Relaxed point defects in AlIn2GaAs4 (I-4)

Each is one defect in a periodic cell, named by the atoms that it adds and removes. Nearby atoms may have rearranged, and its site needn't be the most stable one. Unless it was free, the lattice is the bulk crystal's, which may come from another functional.

As in place of one In atom (Al16As65Ga16In31, charge +2), relaxed in r2SCAN:
128
Lattice="0 -11.7924 -11.7157 -11.7924 0 -11.7157 11.7924 0 -11.7157" pbc="T T T"
As 1.54 -10.386 -30.702
Al 2.937 -8.849 -29.234
As -1.428 -10.247 -27.885
As 4.437 -10.171 -27.83
As 1.474 -7.502 -27.823
Ga 0.062 -8.852 -26.361
In 2.966 -11.737 -26.334
As -4.572 -10.306 -24.893
As 1.325 -10.314 -24.868
As 7.217 -10.312 -24.903
As -1.333 -7.404 -24.915
As 4.574 -7.381 -24.897
As 1.313 -4.417 -24.903
Al 0.009 -5.909 -23.45
Al 5.907 -11.788 -23.437
In -2.95 -8.846 -23.404
In 2.964 -8.835 -23.406
As -1.467 -10.47 -21.962
As 4.431 -10.482 -21.969
As 10.324 -10.467 -22.002
As -4.431 -7.208 -21.96
As 1.464 -7.223 -21.967
As 7.359 -7.218 -21.977
As -1.466 -4.568 -21.968
As 4.433 -4.581 -21.977
As 1.467 -1.33 -22.001
As -7.39 -10.462 -21.946
Ga 2.941 -11.791 -20.508
Ga 8.846 -11.727 -20.521
In -5.892 -8.844 -20.488
In 0.003 -8.848 -20.486
In 5.882 -8.835 -20.514
In 11.727 -8.825 -20.519
Ga -2.941 -5.89 -20.504
Ga 2.961 -5.909 -20.525
In 0.063 -2.971 -20.517
In -5.903 -2.948 -20.488
Ga 2.943 -0.069 -20.518
As -4.262 -10.322 -19.042
As 1.627 -10.329 -19.034
As 7.495 -10.331 -19.043
As -7.556 -7.398 -19.036
As -1.628 -7.361 -19.038
As 4.268 -7.368 -19.034
As 10.16 -7.338 -19.039
As 1.63 -4.458 -19.039
As -4.239 -4.395 -19.036
As 7.524 -4.43 -19.035
As 4.296 -1.466 -19.042
As -1.543 -1.413 -18.984
Al 8.84 -8.85 -17.653
Al 2.953 -2.949 -17.653
Al 2.947 -8.851 -17.585
Al -2.942 -8.845 -17.584
In -5.897 -5.896 -17.566
In 0.004 -5.922 -17.561
In 5.897 -5.899 -17.578
As -0.005 -0.002 -17.569
Al -2.94 -2.947 -17.515
As 1.425 -1.549 -16.174
As -1.481 -10.165 -16.116
As 4.409 -10.164 -16.108
As 7.409 -7.554 -16.105
As -4.413 -7.523 -16.122
As 1.489 -7.531 -16.109
As -7.382 -4.271 -16.12
As -1.476 -4.293 -16.105
As 10.303 -4.264 -16.11
As 4.383 -4.245 -16.106
As -4.44 -1.626 -16.112
As 7.383 -1.631 -16.111
Ga 5.893 -8.851 -14.655
Ga -5.888 -8.832 -14.651
Ga -0.002 -8.849 -14.661
Ga 5.896 -2.942 -14.66
In -2.944 -11.788 -14.642
In -8.834 -5.886 -14.626
In -2.963 -5.91 -14.625
In 2.944 -5.906 -14.636
In 8.846 -5.889 -14.637
Ga -5.911 -2.962 -14.646
Ga -0.065 -2.941 -14.645
In -2.971 -0.059 -14.614
In -8.85 -0.006 -14.641
As 1.321 -10.309 -13.186
As -1.315 -7.378 -13.187
As 4.581 -7.38 -13.179
As -4.578 -4.415 -13.18
As 1.329 -4.391 -13.2
As 7.209 -4.413 -13.182
As -7.222 -1.483 -13.183
As -1.329 -1.482 -13.151
As 4.568 -1.489 -13.181
As 10.47 -1.486 -13.188
In -2.961 -8.83 -11.729
In 2.943 -8.846 -11.717
Al -5.897 -5.899 -11.732
Al -0.009 -5.887 -11.734
Al 5.896 -5.896 -11.723
In -8.834 -2.969 -11.727
In -2.966 -2.962 -11.69
In 2.947 -2.948 -11.691
In 8.849 -2.949 -11.72
Al -5.91 -0.009 -11.717
Al -0.002 -0.001 -11.701
As 1.465 -7.228 -10.252
As -1.465 -4.574 -10.253
As -4.432 -1.315 -10.251
As 4.43 -4.584 -10.246
As 1.465 -1.324 -10.247
As 7.388 -1.333 -10.233
Ga -2.963 -5.887 -8.811
Ga 2.94 -5.902 -8.79
In -5.884 -2.963 -8.797
In -0.006 -2.946 -8.772
Ga -2.945 -0.003 -8.792
As 1.625 -4.432 -7.324
As -1.629 -1.465 -7.319
As 4.259 -1.471 -7.325
Al -2.947 -2.945 -5.871
Al 2.94 -2.949 -5.869
In -5.867 0.001 -5.851
In 5.866 -0.003 -5.85
In -0.005 -5.873 -5.848
In -0.001 -0.001 -5.849
As 1.48 -1.629 -4.401
Ga 0.001 -2.946 -2.946
Al 0 -0.002 -0.035

Ga in place of one As atom (Al16As63Ga17In32, charge -2), relaxed in r2SCAN:
128
Lattice="0 -11.7924 -11.7157 -11.7924 0 -11.7157 11.7924 0 -11.7157" pbc="T T T"
In -0.001 -8.844 -32.201
As 1.626 -10.321 -30.742
In 5.871 -11.771 -29.259
As -1.499 -10.131 -27.854
As 1.47 -7.51 -27.853
As 4.4 -10.171 -27.819
In -2.91 -11.778 -26.359
Ga -5.881 -8.843 -26.369
In 2.957 -5.933 -26.356
Ga 0.066 -8.906 -26.344
In -2.941 -5.896 -26.32
In 2.838 -11.694 -26.243
As -4.559 -10.306 -24.893
As 7.202 -10.31 -24.898
As -1.304 -7.374 -24.926
As 4.591 -7.377 -24.879
As 1.324 -4.425 -24.901
Ga 1.211 -10.324 -24.848
In 2.861 -8.919 -23.541
Al -5.887 -11.786 -23.445
In -8.842 -8.838 -23.424
In -2.896 -8.842 -23.432
In 8.83 -8.845 -23.431
Al 0.004 -5.919 -23.437
In -2.952 -2.953 -23.422
In 2.946 -2.954 -23.431
As -7.359 -10.467 -21.972
As 10.323 -10.467 -21.975
As 4.42 -10.449 -21.985
As -4.416 -7.224 -21.982
As 1.508 -7.21 -21.982
As 7.352 -7.212 -21.975
As -1.459 -4.572 -21.976
As 4.431 -4.576 -21.973
As 1.467 -1.318 -21.974
As -1.485 -10.501 -21.944
Ga -8.849 -11.784 -20.505
Ga -2.967 -11.773 -20.494
Ga 2.955 -11.787 -20.537
In 5.875 -8.859 -20.515
In -5.885 -8.837 -20.497
In 0.018 -8.838 -20.547
Ga -2.943 -5.896 -20.518
Ga 2.926 -5.889 -20.515
In -0.004 -2.947 -20.49
In 5.885 -2.942 -20.498
As 7.509 -10.322 -19.055
As -1.615 -7.372 -19.055
As -4.285 -10.326 -19.019
As 1.628 -10.323 -19.048
As -7.518 -7.358 -19.05
As 4.266 -7.355 -19.044
As 10.157 -7.358 -19.037
As -4.268 -4.427 -19.045
As 1.628 -4.424 -19.035
As 7.519 -4.429 -19.04
As -1.623 -1.457 -19.036
As 4.262 -1.464 -19.03
In 0 -11.788 -17.579
Al 8.828 -8.856 -17.601
Al -8.832 -8.832 -17.572
Al -2.946 -8.838 -17.595
Al 2.948 -8.842 -17.594
In -11.782 -5.894 -17.566
In -5.895 -5.892 -17.569
In -0.004 -5.895 -17.578
In 5.888 -5.896 -17.561
Al -2.949 -2.943 -17.591
Al 2.924 -2.941 -17.578
In -5.891 -0.001 -17.573
In -0.001 0.001 -17.526
As -1.486 -10.166 -16.117
As 4.418 -10.16 -16.116
As -4.409 -7.523 -16.122
As 1.485 -7.518 -16.116
As 7.385 -7.514 -16.116
As -7.382 -4.268 -16.113
As -1.484 -4.271 -16.123
As 4.411 -4.259 -16.115
As 10.304 -4.271 -16.114
As -4.406 -1.617 -16.113
As 1.501 -1.628 -16.107
As 7.367 -1.629 -16.116
Ga -5.918 -8.834 -14.666
Ga -0.004 -8.839 -14.661
Ga -5.895 -2.943 -14.668
Ga -0.002 -2.931 -14.668
In 2.949 -11.788 -14.643
In -2.955 -5.89 -14.649
In 2.945 -5.882 -14.634
Ga 5.887 -2.94 -14.635
In 8.83 0 -14.637
As 1.319 -10.307 -13.181
As -1.326 -7.374 -13.183
As 4.58 -7.374 -13.183
As -4.588 -4.413 -13.189
As 1.317 -4.403 -13.178
As 7.212 -4.411 -13.182
As -7.215 -1.476 -13.183
As -1.346 -1.518 -13.166
As 4.571 -1.467 -13.212
As 10.469 -1.483 -13.185
Al -5.902 -5.896 -11.745
Al -0.002 -5.888 -11.729
Al 5.905 -5.893 -11.722
In -2.967 -2.961 -11.72
In 2.956 -2.911 -11.718
Al -0.008 -0.011 -11.721
Al 5.868 -0.005 -11.724
As 1.463 -7.214 -10.255
As -1.474 -4.575 -10.253
As 4.427 -4.568 -10.268
As 7.363 -1.318 -10.264
As -4.433 -1.32 -10.249
As 1.449 -1.342 -10.23
Ga -2.953 -5.9 -8.803
Ga 2.954 -5.887 -8.8
In 0.006 -2.955 -8.768
In 5.896 -2.945 -8.786
Ga 8.839 -0.003 -8.797
As 1.632 -4.429 -7.32
As -1.639 -1.468 -7.319
As 4.268 -1.461 -7.326
Al -2.952 -2.946 -5.863
Al 2.956 -2.948 -5.875
As 1.484 -1.625 -4.404
Ga 0.004 -2.955 -2.941
Al -0.004 0 -0.013
